Crystal record: Y3GeTe2 (P-3m1)

The starting structure is a guess, made by putting other elements into another crystal's structure, and relaxing or resizing it with learned potentials.

We optimised the atoms and lattice with plane-wave r2SCAN in our DFT code, keeping the symmetry. For comparison we relaxed it with PBEsol (our DFT code) and the machine-learned potential PET-OMAD-S.

Computing times, on virtual CPUs of a shared AMD EPYC server
Method | k-points | One run
r2SCAN (our DFT code) | 10×10×4 | 53 s on 1 CPU
r2SCAN (GPAW) | 10×10×4 | not given
PBEsol (our DFT code) | 10×10×4 | 33 s on 1 CPU
SCAN+rVV10 (VASP) | 10×10×4 | not given
r2SCAN+SOC (our DFT code) | 10×10×4 | 46 s on 2 CPUs
HSE06 (our DFT code) | 10×10×4 | 42 s on 8 CPUs
PET-OMAD-S | n/a | under 1 s on 1 CPU
One run is the wall time to compute the 6-atom cell from scratch, at fixed geometry with those k-points, plus any analysis of its bands, orbitals and charges, which differs between methods.

The density of states is a broadened average over interpolated bands, and can be 20% or more from the value at the Fermi level itself.

data_Y3GeTe2
_symmetry_space_group_name_H-M 'P-3m1'
_symmetry_Int_Tables_number 164
_cell_length_a 4.281
_cell_length_b 4.281
_cell_length_c 10.701
_cell_angle_alpha 90
_cell_angle_beta 90
_cell_angle_gamma 120
loop_
_atom_site_label
_atom_site_fract_x
_atom_site_fract_y
_atom_site_fract_z
Ge1 0 0 0.5
Y1 0 0 0
Y2 0.6667 0.3333 0.36
Te1 0.3333 0.6667 0.1714

At 0 K, PBEsol finds no imaginary vibration at the zone centre.

Property | r2SCAN | PBEsol | PET-OMAD-S
Formation energy (eV/atom) | −1.490 | −1.314 | −1.328
Volume per atom (Å³) | 28.31 | 27.08 | 27.02
Bulk modulus (GPa) | n/a | 66 | 64
Density of states at E_F (states/eV per atom) | 0.32 | 0.32 | n/a
Shear modulus (GPa) | n/a | 39 | 35
Debye temperature from elasticity (K) | n/a | 278 | 264
Highest phonon at Γ (cm⁻¹) | n/a | 198 | 192

It has no band gap in r2SCAN, and the states at the Fermi level are mainly Y d. It has none in HSE06 either.